Relaxed structures: Fm-3m Co2MnSi(110) on P4/nmm SnO(001)

2 cells of Co2MnSi(110) on 3 of SnO(001), with [1-10] along [100]; the film is strained by +2.2% and −3.6% in the plane and +0.8% along its normal. The learned potential PET-MAD placed the film on the substrate, for up to three pairs of terminations. DFT then relaxed up to 6 Å on each side of the interface, with the rest of the substrate held and the rest of the film rigid, and the same atoms of each slab alone.

The strained slab of Fm-3m Co2MnSi(110) alone (24 Co, 12 Mn and 12 Si atoms), relaxed in r2SCAN+rVV10:
48
Lattice="3.7972 0 0 0 11.3917 0 0 0 23.04" pbc="T T F"
Mn 3.749 1.903 6.515
Mn 3.749 7.599 6.515
Co 1.851 0.385 6.622
Co 1.851 3.421 6.622
Co 1.851 6.081 6.622
Co 1.851 9.117 6.622
Si 3.749 4.751 6.693
Si 3.749 10.447 6.693
Si 1.851 1.903 8.526
Si 1.851 7.599 8.526
Co 3.749 0.507 8.584
Co 3.749 3.298 8.584
Mn 1.851 4.751 8.596
Co 3.749 6.203 8.584
Co 3.749 8.994 8.584
Mn 1.851 10.447 8.596
Co 1.851 0.471 10.545
Co 1.851 3.335 10.545
Si 3.749 4.751 10.541
Co 1.851 6.167 10.545
Co 1.851 9.031 10.545
Si 3.749 10.447 10.541
Mn 3.749 1.903 10.551
Mn 3.749 7.599 10.551
Co 3.749 0.479 12.513
Si 1.851 1.903 12.513
Co 3.749 3.327 12.513
Mn 1.851 4.751 12.513
Co 3.749 6.175 12.513
Si 1.851 7.599 12.513
Co 3.749 9.023 12.513
Mn 1.851 10.447 12.513
Co 1.851 0.479 14.499
Mn 3.749 1.903 14.499
Co 1.851 3.327 14.499
Si 3.749 4.751 14.499
Co 1.851 6.175 14.499
Mn 3.749 7.599 14.499
Co 1.851 9.023 14.499
Si 3.749 10.447 14.499
Co 3.749 0.479 16.485
Si 1.851 1.903 16.485
Co 3.749 3.327 16.485
Mn 1.851 4.751 16.485
Co 3.749 6.175 16.485
Si 1.851 7.599 16.485
Co 3.749 9.023 16.485
Mn 1.851 10.447 16.485
